Relaxed structures: Si0.96875Sn0.03125/Si0.03125Ge0.96875 on Si0.5Ge0.5(001)

Each layer is strained to the substrate's lattice, and an alloy is one quasirandom cell.

A superlattice of the two layers (Ge46Si49Sn), relaxed in r2SCAN:
96
Lattice="7.8362 0 0 0 7.8362 0 0 0 33.3694" pbc="T T T"
Si 3.931 0 0.688
Si 7.823 0 0.69
Si 3.92 3.918 0.696
Si 7.834 3.918 0.71
Si 1.959 0 1.986
Si 5.877 0 2.046
Si 1.962 3.918 2.037
Si 5.874 3.918 2.046
Si 1.96 1.928 3.343
Si 1.96 5.908 3.343
Si 5.876 1.959 3.392
Si 5.876 5.877 3.392
Si 0.024 1.937 4.705
Si 3.894 1.937 4.707
Si 0.024 5.899 4.705
Si 3.894 5.899 4.707
Si 0.119 3.918 5.986
Si 3.8 3.918 5.986
Si 0.004 0 6.091
Si 3.914 0 6.092
Si 1.96 0 7.44
Si 5.877 0 7.447
Si 1.959 3.918 7.432
Sn 5.877 3.918 7.439
Si 1.96 1.956 8.787
Si 1.96 5.88 8.787
Si 5.877 1.841 8.893
Si 5.877 5.995 8.893
Si 0.023 1.936 10.171
Si 3.896 1.938 10.174
Si 0.023 5.9 10.171
Si 3.896 5.898 10.174
Si 0.032 0 11.531
Si 3.887 0 11.532
Si 0.001 3.918 11.486
Si 3.917 3.918 11.496
Si 5.877 0 12.833
Si 1.953 3.918 12.84
Si 5.883 3.918 12.835
Si 1.959 0 12.889
Si 1.954 1.967 14.199
Si 5.882 1.956 14.177
Si 1.954 5.869 14.199
Si 5.882 5.88 14.177
Si 7.831 1.939 15.534
Si 3.923 1.964 15.51
Si 3.923 5.873 15.51
Si 7.831 5.897 15.534
Ge 3.92 0 16.886
Si 7.834 0 16.889
Ge 3.923 3.918 16.895
Ge 7.831 3.918 16.898
Ge 1.933 0 18.304
Ge 5.904 0 18.307
Ge 1.959 3.918 18.331
Ge 5.877 3.918 18.34
Ge 1.955 1.953 19.757
Ge 5.881 1.952 19.761
Ge 1.955 5.883 19.757
Ge 5.881 5.884 19.761
Ge 0.001 1.958 21.2
Ge 3.918 1.954 21.195
Ge 0.001 5.878 21.2
Ge 3.918 5.883 21.195
Ge 0 0 22.637
Ge 3.918 0 22.637
Ge 0 3.918 22.635
Ge 3.918 3.918 22.636
Ge 1.959 0 24.072
Ge 5.877 0 24.073
Ge 1.954 3.918 24.078
Ge 5.882 3.918 24.078
Ge 1.954 1.955 25.513
Ge 5.882 1.955 25.515
Ge 1.954 5.881 25.513
Ge 5.882 5.881 25.515
Ge 3.917 1.958 26.942
Ge 3.917 5.878 26.942
Ge 0.001 1.931 26.966
Ge 0.001 5.905 26.966
Si 0.001 0 28.378
Ge 3.917 0 28.38
Ge 0.002 3.918 28.377
Ge 3.916 3.918 28.377
Ge 1.93 0 29.794
Ge 5.906 0 29.789
Ge 1.958 3.918 29.817
Ge 5.878 3.918 29.807
Ge 1.954 1.954 31.246
Ge 5.882 1.958 31.234
Ge 1.954 5.882 31.246
Ge 5.882 5.878 31.234
Ge 3.924 1.956 32.677
Ge 7.83 1.963 32.689
Ge 3.924 5.88 32.677
Ge 7.83 5.873 32.689
